Relaxed structures: Pnma Ca2GeO4(100) on I4/mmm SrO2(001)

2 cells of Ca2GeO4(100) on 6 of SrO2(001), with [010] along [100]; the film is strained by +4.3% and +1.1% in the plane and −2.7% along its normal. The learned potential PET-MAD placed the film on the substrate, for up to three pairs of terminations. DFT then relaxed up to 6 Å on each side of the interface, with the rest of the substrate held and the rest of the film rigid, and the same atoms of each slab alone.

The interface (32 Ca, 16 Ge, 136 O and 36 Sr atoms), relaxed in r2SCAN+rVV10:
220
Lattice="7.0633 0 0 0 10.595 0 0 0 53.76" pbc="T T F"
O 3.528 3.525 6.651
O 7.059 3.525 6.651
O 3.528 7.056 6.651
O 7.059 7.056 6.651
O 3.528 10.588 6.651
O 7.059 10.588 6.651
Sr 1.762 1.759 7.449
Sr 5.294 1.759 7.449
Sr 1.762 5.291 7.449
Sr 5.294 5.291 7.449
Sr 1.762 8.822 7.449
Sr 5.294 8.822 7.449
O 3.528 3.525 8.159
O 7.06 3.525 8.159
O 3.528 7.057 8.159
O 7.06 7.057 8.159
O 3.528 10.588 8.159
O 7.06 10.588 8.159
O 1.756 1.771 10.002
O 5.288 1.771 10.002
O 1.756 5.303 10.002
O 5.288 5.303 10.002
O 1.756 8.835 10.002
O 5.288 8.835 10.002
Sr 3.527 0 10.754
Sr 7.059 0 10.754
Sr 3.527 3.532 10.754
Sr 7.059 3.532 10.754
Sr 3.527 7.064 10.754
Sr 7.059 7.064 10.754
O 1.766 1.766 11.494
O 5.298 1.766 11.494
O 1.766 5.298 11.494
O 5.298 5.298 11.494
O 1.766 8.829 11.494
O 5.298 8.829 11.494
O 0 0 13.316
O 3.532 0 13.316
O 0 3.532 13.316
O 3.532 3.532 13.316
O 0 7.063 13.316
O 3.532 7.063 13.316
Sr 1.766 1.766 14.065
Sr 5.298 1.766 14.065
Sr 1.766 5.298 14.065
Sr 5.298 5.298 14.065
Sr 1.766 8.829 14.065
Sr 5.298 8.829 14.065
O 0 0 14.814
O 3.532 0 14.814
O 0 3.532 14.814
O 3.532 3.532 14.814
O 0 7.063 14.814
O 3.532 7.063 14.814
O 1.766 1.766 16.636
O 5.298 1.766 16.636
O 1.766 5.298 16.636
O 5.298 5.298 16.636
O 1.766 8.829 16.636
O 5.298 8.829 16.636
Sr 0 0 17.385
Sr 3.532 0 17.385
Sr 0 3.532 17.385
Sr 3.532 3.532 17.385
Sr 0 7.063 17.385
Sr 3.532 7.063 17.385
O 1.766 1.766 18.134
O 5.298 1.766 18.134
O 1.766 5.298 18.134
O 5.298 5.298 18.134
O 1.766 8.829 18.134
O 5.298 8.829 18.134
O 0 0 19.956
O 3.532 0 19.956
O 0 3.532 19.956
O 3.532 3.532 19.956
O 0 7.063 19.956
O 3.532 7.063 19.956
Sr 1.767 1.75 20.696
Sr 5.298 1.749 20.726
Sr 1.767 5.284 20.684
Sr 5.298 5.296 20.658
Sr 1.766 8.849 20.693
Sr 5.298 8.846 20.713
O 0.029 3.505 21.444
O 3.505 3.505 21.444
O 0.05 7.067 21.436
O 3.486 7.067 21.436
O 0.028 0.016 21.453
O 3.506 0.016 21.453
O 5.299 5.333 23.109
O 5.302 8.873 23.198
O 5.299 1.742 23.307
O 1.766 5.287 23.326
O 1.769 8.929 23.339
O 1.766 1.801 23.538
Sr 3.562 7.052 23.903
Sr 7.034 7.052 23.903
Sr 3.619 3.582 23.978
Sr 6.978 3.582 23.979
Sr 3.605 0.013 24.208
Sr 6.993 0.013 24.209
O 5.299 5.367 24.602
O 5.297 8.713 24.682
O 5.299 1.832 24.807
O 1.768 5.216 24.823
O 1.766 8.714 24.797
O 1.768 1.832 25.039
Ca 1.769 3.534 26.692
O 3.845 9.96 26.834
O 6.755 9.961 26.833
O 3.835 4.245 26.854
O 6.765 4.245 26.853
Ca 1.768 9.227 26.927
Ge 5.3 9.18 27.482
O 5.301 7.439 27.631
Ge 5.3 3.725 27.661
O 1.769 7.402 28.098
O 1.769 2.007 28.238
O 5.3 2.106 28.278
Ca 3.6 6.048 28.495
Ca 7.001 6.049 28.494
Ca 3.621 0.737 28.786
Ca 6.98 0.738 28.785
O 5.301 4.727 29.163
O 5.301 9.817 29.166
O 1.769 4.656 29.453
O 1.768 9.9 29.48
Ge 1.77 8.159 29.741
Ge 1.77 2.931 29.786
O 0.348 7.435 30.47
O 3.19 7.432 30.471
O 0.377 2.213 30.593
O 3.161 2.208 30.594
Ca 5.3 3.259 30.951
Ca 5.3 8.484 31
Ca 1.762 0.543 31.684
Ca 1.762 5.841 31.684
O 3.882 4.771 32.27
O 6.711 4.794 32.266
O 3.882 10.069 32.27
O 6.711 10.091 32.266
Ge 5.295 0.234 33.039
Ge 5.295 5.531 33.039
O 5.312 1.986 33.131
O 5.312 7.283 33.131
O 1.769 1.786 33.579
O 1.769 7.084 33.579
Ca 3.53 3.263 34.113
Ca 7.062 3.265 34.111
Ca 3.53 8.561 34.113
Ca 7.062 8.563 34.111
O 5.289 4.742 34.642
O 5.289 10.039 34.642
O 1.746 4.543 35.093
O 1.746 9.84 35.093
Ge 1.764 0.997 35.183
Ge 1.764 6.295 35.183
O 3.18 1.757 35.949
O 3.18 7.054 35.949
O 0.35 1.735 35.957
O 0.35 7.033 35.957
Ca 5.301 0.685 36.537
Ca 5.301 5.983 36.537
Ca 1.769 3.335 37.211
Ca 1.769 8.632 37.211
O 3.882 4.384 37.789
O 6.711 4.404 37.795
O 3.882 9.681 37.789
O 6.711 9.702 37.795
Ge 5.296 3.645 38.563
Ge 5.296 8.943 38.563
O 5.277 1.893 38.654
O 5.277 7.19 38.654
O 1.758 2.092 39.104
O 1.758 7.39 39.104
Ca 0 0.613 39.634
Ca 3.531 0.614 39.636
Ca 0 5.91 39.634
Ca 3.531 5.912 39.636
O 5.302 4.434 40.167
O 5.302 9.731 40.167
O 1.783 4.633 40.615
O 1.783 9.931 40.615
Ge 1.762 2.881 40.708
Ge 1.762 8.179 40.708
O 0.349 2.12 41.477
O 3.177 2.144 41.48
O 0.349 7.418 41.477
O 3.177 7.441 41.48
Ca 5.291 3.192 42.062
Ca 5.291 8.489 42.062
Ca 1.77 0.56 42.757
Ca 1.77 5.857 42.757
O 3.9 4.816 43.249
O 6.704 4.814 43.248
O 3.9 10.114 43.249
O 6.704 10.112 43.248
Ge 5.303 0.257 44.013
Ge 5.303 5.554 44.013
O 5.3 1.994 44.24
O 5.3 7.291 44.24
O 1.769 1.95 44.546
O 1.769 7.247 44.546
Ca 0.071 3.362 45.093
Ca 3.469 3.361 45.097
Ca 0.071 8.66 45.093
Ca 3.469 8.658 45.097
O 5.301 4.734 45.634
O 5.301 10.031 45.634
O 1.771 4.709 45.799
O 1.771 10.007 45.799
Ge 1.769 1.113 46.138
Ge 1.769 6.411 46.138
O 0.278 1.731 46.846
O 3.262 1.727 46.846
O 0.278 7.028 46.846
O 3.262 7.024 46.846
Ca 5.304 1.023 47.097
Ca 5.304 6.321 47.097

The strained slab of Pnma Ca2GeO4(100) alone (32 Ca, 16 Ge and 64 O atoms), relaxed in r2SCAN+rVV10:
112
Lattice="7.0633 0 0 0 10.595 0 0 0 33.6" pbc="T T F"
Ca 1.768 3.68 6.603
Ca 1.768 8.978 6.603
O 3.812 4.386 6.818
O 6.788 4.386 6.818
O 3.812 9.683 6.818
O 6.788 9.683 6.818
Ge 5.3 3.765 7.537
Ge 5.3 9.063 7.537
O 5.299 2.062 7.872
O 5.299 7.359 7.871
O 1.768 2.075 8.032
O 1.768 7.372 8.033
Ca 3.604 0.716 8.575
Ca 6.995 0.717 8.573
Ca 3.604 6.013 8.575
Ca 6.995 6.014 8.573
O 5.3 4.602 9.129
O 5.3 9.899 9.129
O 1.768 4.638 9.404
O 1.768 9.936 9.405
Ge 1.769 2.902 9.651
Ge 1.769 8.2 9.651
O 0.367 2.17 10.422
O 3.169 2.167 10.423
O 0.367 7.468 10.422
O 3.169 7.465 10.423
Ca 5.299 3.211 10.919
Ca 5.299 8.508 10.919
Ca 1.761 0.545 11.611
Ca 1.761 5.842 11.611
O 3.88 4.772 12.196
O 6.709 4.795 12.193
O 3.88 10.07 12.196
O 6.709 10.092 12.193
Ge 5.294 0.235 12.966
Ge 5.294 5.532 12.966
O 5.311 1.987 13.057
O 5.311 7.285 13.057
O 1.768 1.788 13.506
O 1.768 7.085 13.506
Ca 3.529 3.264 14.04
Ca 7.06 3.267 14.037
Ca 3.529 8.562 14.04
Ca 7.06 8.564 14.037
O 5.288 4.743 14.568
O 5.288 10.04 14.568
O 1.745 4.544 15.02
O 1.745 9.841 15.02
Ge 1.763 0.999 15.11
Ge 1.763 6.296 15.11
O 0.349 1.737 15.884
O 3.178 1.758 15.876
O 0.349 7.034 15.884
O 3.178 7.056 15.876
Ca 5.299 0.686 16.464
Ca 5.299 5.984 16.464
Ca 1.768 3.336 17.138
Ca 1.768 8.633 17.138
O 3.881 4.385 17.716
O 6.71 4.405 17.722
O 3.881 9.682 17.716
O 6.71 9.703 17.722
Ge 5.295 3.646 18.49
Ge 5.295 8.944 18.49
O 5.276 1.894 18.58
O 5.276 7.191 18.58
O 1.756 2.093 19.031
O 1.756 7.391 19.031
Ca 3.53 0.615 19.562
Ca 7.062 0.614 19.561
Ca 3.53 5.913 19.562
Ca 7.062 5.911 19.561
O 5.301 4.435 20.093
O 5.301 9.732 20.093
O 1.781 4.635 20.542
O 1.781 9.932 20.542
Ge 1.76 2.883 20.634
Ge 1.76 8.18 20.634
O 0.348 2.121 21.404
O 3.176 2.145 21.406
O 0.348 7.419 21.404
O 3.176 7.442 21.406
Ca 5.289 3.193 21.988
Ca 5.289 8.491 21.988
Ca 1.769 0.561 22.683
Ca 1.769 5.858 22.683
O 3.898 4.817 23.175
O 6.702 4.816 23.175
O 3.898 10.115 23.175
O 6.702 10.113 23.175
Ge 5.301 0.258 23.94
Ge 5.301 5.555 23.94
O 5.298 1.995 24.167
O 5.298 7.292 24.167
O 1.767 1.951 24.473
O 1.767 7.248 24.473
Ca 0.07 3.363 25.02
Ca 3.468 3.362 25.024
Ca 0.07 8.661 25.02
Ca 3.468 8.659 25.024
O 5.3 4.735 25.561
O 5.3 10.033 25.561
O 1.77 4.71 25.725
O 1.77 10.008 25.725
Ge 1.767 1.115 26.065
Ge 1.767 6.412 26.065
O 0.277 1.732 26.773
O 3.261 1.728 26.773
O 0.277 7.03 26.773
O 3.261 7.026 26.773
Ca 5.302 1.024 27.024
Ca 5.302 6.322 27.024
